Relaxed surfaces of V3SbO10 (P4/n)

Miller indices refer to the conventional cell with roughly a = 6.3 Å, c = 7.7 Å. A slab's termination, or an adsorbate's site, needn't be the most stable one. Unless it was free, the lattice is the bulk crystal's, which may come from another functional.

A (102) slab (80 O, 8 Sb and 24 V atoms), relaxed in r2SCAN+rVV10:
112
Lattice="6.5616 0 0 0 15.117 0 0 0 27.6792" pbc="T T F"
O 4.968 8.381 6.213
O 1.945 1.73 7.239
O 4.914 10.678 7.538
V 4.954 8.856 7.701
O 1.802 10.125 7.928
O 5.084 6.042 7.958
O 5.29 13.697 8.021
O 3.426 8.271 8.478
O 6.519 8.436 8.452
O 6.16 1.025 8.709
O 3.14 4.467 8.673
O 2.932 12.412 8.695
V 1.72 8.829 8.804
Sb 1.609 1.018 8.854
O 0.15 4.259 8.922
Sb 4.892 12.019 8.888
V 4.943 4.907 9.031
O 3.531 0.363 9.098
O 0.283 11.76 9.268
V 5.089 14.952 9.28
V 1.669 4.946 9.432
O 1.56 6.548 9.452
V 1.631 12.657 9.744
O 1.188 14.325 9.661
O 4.669 2.927 9.951
O 4.419 10.536 10.127
O 4.925 13.347 10.438
O 1.632 1.91 10.541
O 1.704 9.308 10.535
O 4.885 5.645 10.59
O 5.277 0.498 11.132
O 1.941 4.414 11.179
O 5.343 8.24 11.293
O 2.107 12.016 11.29
V 4.916 2.247 11.392
V 4.931 9.862 11.577
V 1.616 2.97 12.03
O 6.373 3.017 12.036
O 2.973 6.935 11.991
O 3.056 14.39 12.023
O 6.325 10.726 12.07
Sb 1.676 10.314 12.168
O 3.482 2.395 12.294
Sb 4.899 6.59 12.278
V 4.776 14.061 12.336
O 0.272 6.207 12.405
O 0.213 13.789 12.356
O 3.559 9.941 12.601
V 1.627 7.035 13.027
V 1.565 14.556 12.978
O 1.232 1.019 13.057
O 4.606 12.493 13.088
O 4.498 4.876 13.171
O 1.205 8.679 13.187
O 1.691 3.647 13.705
O 4.914 15.028 13.747
O 1.647 11.263 13.933
O 4.87 7.527 13.974
O 5.357 2.495 14.493
O 2.064 6.298 14.508
O 5.329 10.155 14.622
O 1.955 13.797 14.592
V 4.934 4.139 14.653
V 4.997 11.734 14.701
O 3.003 1.233 15.079
O 6.29 4.967 15.274
V 1.785 12.23 15.344
O 6.349 12.502 15.323
Sb 1.663 4.584 15.402
O 3.08 8.779 15.385
Sb 4.886 0.86 15.511
O 0.237 0.448 15.609
O 0.189 8.157 15.643
V 4.946 8.204 15.65
O 3.589 4.239 15.688
O 3.505 11.901 15.657
V 1.631 1.312 16.102
V 1.645 8.927 16.287
O 1.219 2.934 16.386
O 4.454 14.275 16.389
O 4.621 6.76 16.5
O 1.284 10.676 16.548
O 4.857 1.866 17.144
O 1.676 5.529 17.09
O 4.93 9.264 17.139
O 1.636 12.944 17.241
O 2.143 0.637 17.552
O 1.893 8.247 17.728
V 4.931 13.633 17.935
O 5.373 11.965 18.018
O 5.002 4.625 18.227
V 4.893 6.228 18.247
V 1.473 11.339 18.399
O 6.278 14.531 18.411
V 1.619 6.267 18.648
O 3.03 10.811 18.581
O 6.411 6.914 18.757
Sb 4.953 10.156 18.825
Sb 1.67 14.272 18.791
V 4.842 2.345 18.875
O 3.422 6.707 19.006
O 0.401 10.149 18.97
O 3.629 13.879 18.985
O 0.042 2.738 19.227
O 3.136 2.903 19.201
O 1.478 5.132 19.721
O 1.271 12.594 19.658
O 4.759 1.049 19.751
V 1.607 2.317 19.978
O 1.648 0.496 20.142
O 4.617 9.444 20.44
O 1.594 2.793 21.466

A (112) slab (80 O, 8 Sb and 24 V atoms), relaxed in r2SCAN+rVV10:
112
Lattice="9.2795 0 0 0 11.9337 0 0 0 26.363" pbc="T T F"
O 4.434 7.496 6.949
O 3.008 10.482 7.017
O 8.15 4.525 7.339
O 1.158 2.775 7.413
O 5.871 10.508 7.502
O 7.805 0.432 7.831
Sb 0.092 1.403 8.229
O 3.108 5.437 8.17
O 8.923 6.865 8.238
V 4.478 6.732 8.312
O 3.714 2.795 8.412
V 2.367 3.857 8.393
O 6.06 5.957 8.41
O 8.184 9.555 8.36
V 2.356 10.497 8.443
V 7.808 5.524 8.509
V 6.975 10.79 8.568
O 1.249 11.904 8.588
O 1.527 8.967 8.676
O 6.206 3.273 8.95
Sb 9.183 8.347 9.519
O 4.494 7.948 9.588
V 5.023 2.514 9.667
O 3.592 10.614 9.678
O 8.797 2.162 9.799
O 1.667 3.903 9.844
O 8.371 4.723 10.027
O 6.293 10.295 10.132
O 7.501 7.473 10.247
O 5.897 1.04 10.261
O 3.082 1.287 10.357
O 1.038 7.041 10.56
Sb 4.647 9.514 10.849
O 4.615 3.434 11.049
V 9.037 3.492 11.102
O 9.156 9.538 11.088
O 3.493 5.877 11.31
O 8.213 0.016 11.523
V 2.258 1.099 11.722
V 6.993 1.095 11.665
V 2.318 7.092 11.667
O 3.027 8.633 11.662
O 1.508 11.459 11.725
O 1.025 2.277 11.823
O 7.605 2.82 11.833
O 6.194 5.584 11.814
V 6.91 7.141 11.794
O 5.714 8.329 12.054
O 0.191 4.604 12.38
O 4.536 10.76 12.392
Sb 4.56 4.713 12.491
V 0.155 10.585 12.549
O 8.287 7.105 12.82
O 6.174 0.697 13.05
O 3.51 1.154 13.012
O 2.925 3.837 13.135
O 1.715 6.709 13.228
O 7.745 9.85 13.313
O 1.129 9.392 13.351
O 5.633 3.441 13.543
V 4.485 11.895 13.814
Sb 0.079 5.833 13.872
O 4.449 5.943 13.983
O 0.103 11.721 13.971
O 8.205 2.218 14.309
O 7.725 4.963 14.549
O 6.315 7.726 14.53
O 3.614 8.27 14.54
V 7.009 3.406 14.569
V 2.382 9.448 14.641
O 3.132 11.021 14.638
O 1.613 1.914 14.701
V 2.321 3.455 14.696
V 6.926 9.451 14.698
O 5.706 10.531 14.84
O 1.147 4.669 15.053
O 4.763 1.008 15.275
O 0.025 7.113 15.314
V 4.882 7.055 15.261
Sb 9.272 1.033 15.514
O 3.602 3.506 15.803
O 1.558 9.259 16.006
O 6.419 3.073 16.116
O 8.022 9.506 16.102
O 7.626 0.252 16.231
O 5.548 5.823 16.336
O 2.973 6.643 16.519
O 5.123 8.384 16.564
V 8.896 8.032 16.696
O 1.047 11.866 16.685
Sb 4.737 2.2 16.844
O 0.145 2.598 16.775
O 7.714 7.274 17.413
O 3.113 1.58 17.687
O 3.391 10.577 17.775
V 6.945 11.69 17.795
V 2.284 0.049 17.92
V 6.111 5.023 17.854
O 5.735 0.991 18.003
O 7.859 4.59 17.953
V 2.273 6.69 17.97
O 0.926 7.752 17.951
O 4.996 3.682 18.125
V 0.161 3.815 18.051
Sb 4.548 9.143 18.134
O 1.532 5.11 18.193
O 6.114 10.114 18.532
O 8.048 0.038 18.861
O 3.481 7.772 18.95
O 5.77 6.022 19.024
O 1.632 0.064 19.346
O 0.206 3.05 19.414

A (001) slab (40 O, 4 Sb and 12 V atoms), relaxed in r2SCAN+rVV10 with the first 27 atoms held:
56
Lattice="6.5616 0 0 0 6.5616 0 0 0 27.7925" pbc="T T F"
O 5.371 0.282 11.049
O 4.471 2.999 11.049
O 0.282 4.471 11.049
Sb 4.921 4.921 11.026
O 2.999 5.371 11.049
V 4.921 1.64 11.977
V 1.64 4.921 11.977
O 3.563 1.19 12.905
Sb 1.64 1.64 12.928
O 6.279 2.091 12.905
O 2.091 3.563 12.905
O 1.19 6.279 12.905
O 4.921 4.921 13.009
O 5.248 0.23 14.812
O 1.64 1.64 14.843
O 4.594 3.051 14.812
O 0.23 4.594 14.812
V 4.921 4.921 14.784
O 3.051 5.248 14.812
V 4.921 1.64 15.729
V 1.64 4.921 15.729
O 3.511 1.313 16.645
O 6.332 1.968 16.645
O 1.968 3.511 16.645
O 4.921 4.921 16.614
O 1.313 6.332 16.645
V 1.64 1.64 16.674
O 5.094 0.159 7.048
O 4.748 3.122 7.048
O 0.159 4.748 7.048
O 3.122 5.094 7.048
O 1.64 1.64 7.357
V 4.921 4.921 7.418
V 4.921 1.64 7.978
V 1.64 4.921 7.978
O 3.587 1.439 8.987
V 1.64 1.64 8.954
O 6.255 1.842 8.987
O 1.842 3.587 8.987
O 1.439 6.255 8.987
O 4.921 4.921 9.077
O 1.64 1.64 10.965
O 1.64 1.64 18.443
O 5.282 0.375 18.613
O 4.56 2.906 18.613
O 0.375 4.56 18.613
Sb 4.921 4.921 18.583
O 2.906 5.282 18.613
V 4.921 1.64 19.656
V 1.64 4.921 19.656
Sb 1.64 1.64 20.306
O 4.921 4.921 20.427
O 3.521 1.299 20.658
O 6.322 1.982 20.658
O 1.982 3.521 20.658
O 1.299 6.322 20.658
